Relaxed structures from a DFT study of a stack of WSe2, MoSe2 and WSe2 (bottom to top) in AbA CaC AcA stacking; sites lettered from the bottom, anions in capitals, strained to a common lattice

They can include metastable forms, forms that only their symmetry keeps from distorting, and reference structures, such as a clean host or a free molecule. Many lattices were held, and may come from another functional.

A free-standing sheet (1 Mo, 6 Se and 2 W atoms), relaxed in r2SCAN+rVV10:
9
Lattice="2.8604 -1.6514 0 2.8604 1.6514 0 0 0 31" pbc="T T F"
Se 0 0 7.236
W 1.907 0 8.903
Se 0 0 10.571
Se 3.814 0 13.842
Mo 0 0 15.503
Se 3.814 0 17.164
Se 0 0 20.425
W 3.814 0 22.094
Se 0 0 23.761

A free-standing sheet (1 Mo, 6 Se and 2 W atoms), relaxed in rev-vdW-DF2:
9
Lattice="2.8555 -1.6486 0 2.8555 1.6486 0 0 0 31" pbc="T T F"
Se 0 0 7.274
W 1.904 0 8.962
Se 0 0 10.65
Se 3.807 0 13.822
Mo 0 0 15.501
Se 3.807 0 17.18
Se 0 0 20.348
W 3.807 0 22.038
Se 0 0 23.725

A free-standing sheet (1 Mo, 6 Se and 2 W atoms), relaxed in optB86b-vdW:
9
Lattice="2.8534 -1.6474 0 2.8534 1.6474 0 0 0 31" pbc="T T F"
Se 0 0 7.259
W 1.902 0 8.947
Se 0 0 10.636
Se 3.805 0 13.822
Mo 0 0 15.502
Se 3.805 0 17.181
Se 0 0 20.362
W 3.805 0 22.052
Se 0 0 23.739

A free-standing sheet (1 Mo, 6 Se and 2 W atoms), relaxed in LDA:
9
Lattice="2.8144 -1.6249 0 2.8144 1.6249 0 0 0 31" pbc="T T F"
Se 0 0 7.426
W 1.876 0 9.098
Se 0 0 10.771
Se 3.753 0 13.841
Mo 0 0 15.504
Se 3.753 0 17.166
Se 0 0 20.224
W 3.753 0 21.899
Se 0 0 23.571
